Relaxed structures from a DFT study of a free-standing (100) film of 6 cation layers cut from brookite (Pbca) TiO2; indexed on a 9.2 × 5.4 × 5.1 Å cell, with 3 H2O taken up on each face per 28 Å² cell

They can include metastable forms, forms that only their symmetry keeps from distorting, and reference structures, such as a clean host or a free molecule. Many lattices were held, and may come from another functional. Learned potentials proposed many of the starting structures, and made any amorphous part.

A film (12 H, 30 O and 12 Ti atoms), relaxed in r2SCAN+rVV10:
54
Lattice="5.1229 0 0 0 5.4414 0 0 0 32.5" pbc="T T F"
H 1.055 1.541 6.994
O 1.506 2.357 7.23
H 2.139 2.088 7.933
H 0.567 3.101 8.333
H 3.545 4.99 8.873
O 0.051 3.428 9.128
O 2.646 4.743 9.13
H 2.675 3.779 9.336
H 0.245 4.375 9.305
O 0.257 0.677 9.58
O 2.833 1.995 9.551
Ti 4.392 2.041 10.525
Ti 1.811 0.695 10.555
O 1.01 1.934 11.646
O 3.571 0.814 11.652
O 4.222 3.539 11.743
O 1.658 4.636 11.755
Ti 0.7 3.322 12.877
Ti 3.268 4.856 12.857
O 2.392 3.326 13.798
O 4.953 4.843 13.8
O 4.959 2.128 14.15
O 2.398 0.598 14.152
Ti 0.74 0.55 15.086
Ti 3.296 2.177 15.078
O 4.197 0.813 16.172
O 1.636 1.914 16.173
O 3.526 3.533 16.344
O 0.964 4.634 16.344
Ti 1.867 3.27 17.437
Ti 4.422 4.897 17.43
O 0.203 3.319 18.366
O 2.764 4.849 18.365
O 0.207 0.604 18.716
O 2.769 2.122 18.718
Ti 4.461 2.126 19.64
Ti 1.893 0.591 19.658
O 3.502 0.813 20.761
O 0.938 1.909 20.772
O 4.15 3.515 20.869
O 1.589 4.635 20.863
Ti 0.768 3.406 21.989
Ti 3.35 4.754 21.96
O 4.903 4.771 22.936
O 2.327 3.452 22.962
H 4.914 1.074 23.21
H 2.482 1.666 23.183
O 2.512 0.702 23.389
O 5.11 2.021 23.386
H 1.612 0.453 23.641
H 4.593 2.351 24.181
H 3.023 3.365 24.577
O 3.659 3.101 25.278
H 4.112 3.919 25.506

A film (12 H, 30 O and 12 Ti atoms), relaxed in r2SCAN+rVV10:
54
Lattice="5.1229 0 0 0 5.4414 0 0 0 32.8" pbc="T T F"
H 2.073 3.198 7.024
O 1.574 2.493 7.449
H 2.172 2.154 8.153
H 0.576 3.125 8.577
H 3.57 5.035 9.177
O 0.043 3.423 9.37
O 2.66 4.762 9.371
H 2.696 3.803 9.596
H 0.236 4.367 9.564
O 0.235 0.666 9.838
O 2.819 2 9.797
Ti 1.794 0.7 10.797
Ti 4.377 2.041 10.773
O 3.554 0.821 11.901
O 0.997 1.939 11.89
O 4.209 3.545 11.984
O 1.645 4.638 11.997
Ti 0.686 3.326 13.121
Ti 3.253 4.859 13.1
O 2.377 3.329 14.042
O 4.939 4.845 14.043
O 2.382 0.6 14.396
O 4.943 2.13 14.392
Ti 0.724 0.552 15.33
Ti 3.28 2.177 15.321
O 4.181 0.814 16.416
O 1.62 1.916 16.416
O 3.509 3.533 16.587
O 0.947 4.635 16.587
Ti 1.849 3.27 17.682
Ti 4.405 4.896 17.673
O 0.185 3.318 18.609
O 2.746 4.849 18.608
O 0.19 0.603 18.96
O 2.751 2.121 18.962
Ti 1.875 0.59 19.903
Ti 4.443 2.123 19.883
O 3.485 0.811 21.005
O 0.921 1.908 21.017
O 4.134 3.514 21.112
O 1.573 4.633 21.107
Ti 0.751 3.405 22.234
Ti 3.333 4.752 22.204
O 2.311 3.45 23.206
O 4.887 4.77 23.18
H 2.468 1.665 23.422
H 4.896 1.073 23.455
O 2.496 0.701 23.631
O 5.091 2.02 23.633
H 1.594 0.455 23.88
H 4.575 2.346 24.428
H 2.998 3.353 24.829
O 3.629 3.082 25.533
H 4.076 3.9 25.776

A film (12 H, 30 O and 12 Ti atoms), relaxed in r2SCAN+rVV10:
54
Lattice="5.1229 0 0 0 5.4414 0 0 0 32.3" pbc="T T F"
H 1.042 1.551 6.998
O 1.491 2.368 7.239
H 2.123 2.097 7.941
H 0.549 3.107 8.339
H 3.528 4.996 8.876
O 0.031 3.433 9.133
O 2.628 4.749 9.13
H 2.657 3.785 9.338
H 0.226 4.381 9.311
O 0.239 0.683 9.582
O 2.815 2 9.557
Ti 4.374 2.045 10.53
Ti 1.792 0.698 10.559
O 3.553 0.816 11.655
O 0.992 1.936 11.651
O 4.204 3.542 11.747
O 1.64 4.638 11.758
Ti 0.683 3.326 12.88
Ti 3.25 4.86 12.861
O 2.374 3.329 13.802
O 4.935 4.846 13.804
O 2.379 0.601 14.154
O 4.941 2.131 14.153
Ti 0.721 0.554 15.088
Ti 3.278 2.18 15.082
O 4.179 0.816 16.175
O 1.618 1.918 16.175
O 3.508 3.536 16.346
O 0.947 4.638 16.347
Ti 1.847 3.273 17.44
Ti 4.407 4.899 17.433
O 0.186 3.321 18.366
O 2.747 4.849 18.37
O 0.192 0.607 18.718
O 2.753 2.124 18.718
Ti 4.442 2.125 19.644
Ti 1.88 0.593 19.658
O 3.488 0.814 20.763
O 0.926 1.916 20.768
O 4.137 3.525 20.865
O 1.566 4.65 20.878
Ti 0.762 3.394 21.992
Ti 3.322 4.741 21.962
O 2.316 3.444 22.95
O 4.877 4.746 22.969
H 4.909 1.037 23.207
H 2.519 1.689 23.201
O 2.533 0.722 23.408
O 5.109 1.987 23.369
H 1.632 0.498 23.677
H 4.651 2.335 24.189
H 4.307 4.119 24.688
H 3.124 3.337 25.227
O 4.084 3.394 25.302

A film (12 H, 30 O and 12 Ti atoms), relaxed in r2SCAN+rVV10:
54
Lattice="5.1229 0 0 0 5.4414 0 0 0 32.8" pbc="T T F"
H 1.706 2.298 7.001
O 0.782 2.125 7.208
H 0.809 1.411 7.868
H 0.115 3.177 8.43
H 3.389 4.306 9.204
O 2.479 4.685 9.24
O 5.005 3.544 9.319
H 1.897 3.908 9.343
H 5.119 5.224 9.443
O 0.275 0.724 9.596
O 2.817 1.963 9.686
Ti 4.384 2.21 10.579
Ti 1.919 0.714 10.707
O 3.585 0.763 11.721
O 0.979 1.948 11.712
O 4.166 3.505 11.909
O 1.626 4.65 11.924
Ti 0.707 3.308 13.006
Ti 3.251 4.883 12.994
O 2.372 3.31 13.939
O 4.941 4.823 13.938
O 2.389 0.598 14.28
O 4.95 2.108 14.278
Ti 0.723 0.534 15.219
Ti 3.292 2.18 15.212
O 4.19 0.803 16.307
O 1.629 1.903 16.307
O 3.518 3.525 16.481
O 0.956 4.624 16.481
Ti 1.863 3.255 17.568
Ti 4.416 4.901 17.576
O 0.196 3.319 18.509
O 2.759 4.829 18.51
O 0.213 0.59 18.849
O 2.767 2.102 18.85
Ti 1.877 0.588 19.782
Ti 4.456 2.163 19.794
O 3.541 0.785 20.879
O 0.958 1.93 20.864
O 4.122 3.484 21.067
O 1.605 4.669 21.076
Ti 0.664 3.436 22.081
Ti 3.323 4.931 22.208
O 4.889 4.684 23.102
O 2.309 3.444 23.192
H 2.588 2.503 23.345
H 0.687 1.189 23.446
O 2.7 0.823 23.468
O 0.105 1.965 23.548
H 4.318 1.585 23.583
H 2.472 0.455 24.359
H 1.786 4.13 24.922
O 1.817 4.842 25.584
H 0.895 5.012 25.799

A film (12 H, 30 O and 12 Ti atoms), relaxed in r2SCAN+rVV10:
54
Lattice="5.1229 0 0 0 5.4414 0 0 0 32.8" pbc="T T F"
H 4.231 0.412 6.992
O 3.309 0.582 7.206
H 3.338 1.295 7.867
H 2.655 4.97 8.43
O 5.022 3.461 9.241
H 0.809 3.841 9.206
H 4.439 4.238 9.343
O 2.425 4.603 9.32
H 2.538 2.923 9.442
O 2.817 1.981 9.594
O 0.236 0.741 9.686
Ti 1.803 0.495 10.58
Ti 4.462 1.99 10.706
O 3.52 0.758 11.712
O 1.005 1.944 11.72
O 4.167 3.497 11.924
O 1.584 4.643 11.909
Ti 0.669 3.264 12.993
Ti 3.25 4.838 13.005
O 2.359 3.325 13.938
O 4.914 4.837 13.939
O 2.369 0.598 14.278
O 4.93 2.107 14.278
Ti 0.712 0.526 15.212
Ti 3.263 2.172 15.217
O 4.171 0.805 16.308
O 1.609 1.905 16.304
O 3.5 3.523 16.481
O 0.939 4.623 16.479
Ti 1.843 3.255 17.569
Ti 4.4 4.9 17.572
O 0.179 3.315 18.503
O 2.74 4.828 18.51
O 0.195 0.588 18.85
O 2.748 2.101 18.847
Ti 1.863 0.585 19.775
Ti 4.434 2.161 19.797
O 3.52 0.793 20.888
O 0.939 1.931 20.862
O 4.116 3.503 21.048
O 1.584 4.68 21.076
Ti 0.658 3.427 22.063
Ti 3.3 4.925 22.219
O 2.3 3.428 23.143
O 4.866 4.668 23.12
H 2.572 2.503 23.364
O 2.664 0.793 23.49
H 0.697 1.222 23.455
O 0.084 1.976 23.537
H 4.311 1.572 23.596
H 2.354 0.409 24.347
H 0.596 4.78 24.792
O 1.215 5.082 25.483
H 1.613 4.268 25.808

A film (12 H, 30 O and 12 Ti atoms), relaxed in r2SCAN+rVV10:
54
Lattice="5.1229 0 0 0 5.4414 0 0 0 32.9" pbc="T T F"
H 3.523 1.159 7.015
O 3.912 0.348 7.356
H 4.524 0.654 8.052
H 2.76 5.028 8.489
H 0.801 3.861 9.237
O 5.03 3.454 9.294
O 2.451 4.643 9.346
H 4.413 4.205 9.373
H 2.54 2.93 9.474
O 0.247 0.763 9.721
O 2.814 2.007 9.698
Ti 1.815 0.508 10.62
Ti 4.457 2.007 10.776
O 3.53 0.754 11.763
O 0.998 1.93 11.792
O 1.597 4.64 11.95
O 4.177 3.503 11.977
Ti 0.682 3.271 13.042
Ti 3.252 4.849 13.064
O 2.368 3.332 13.991
O 4.921 4.847 13.989
O 2.375 0.606 14.33
O 4.937 2.119 14.338
Ti 0.714 0.534 15.266
Ti 3.272 2.181 15.273
O 4.177 0.812 16.362
O 1.615 1.911 16.359
O 3.504 3.531 16.536
O 0.943 4.63 16.533
Ti 1.847 3.262 17.623
Ti 4.405 4.908 17.63
O 0.183 3.324 18.558
O 2.745 4.837 18.566
O 0.199 0.596 18.906
O 2.752 2.11 18.905
Ti 1.868 0.593 19.831
Ti 4.438 2.171 19.855
O 3.523 0.802 20.946
O 0.942 1.939 20.919
O 4.121 3.512 21.105
O 1.589 4.688 21.132
Ti 0.662 3.436 22.12
Ti 3.305 4.934 22.276
O 2.306 3.435 23.198
O 4.872 4.68 23.175
H 2.578 2.511 23.422
H 0.706 1.236 23.52
O 2.667 0.798 23.55
O 0.09 1.988 23.6
H 4.319 1.581 23.656
H 2.362 0.414 24.409
H 0.603 4.785 24.856
O 1.216 5.09 25.551
H 1.61 4.279 25.885
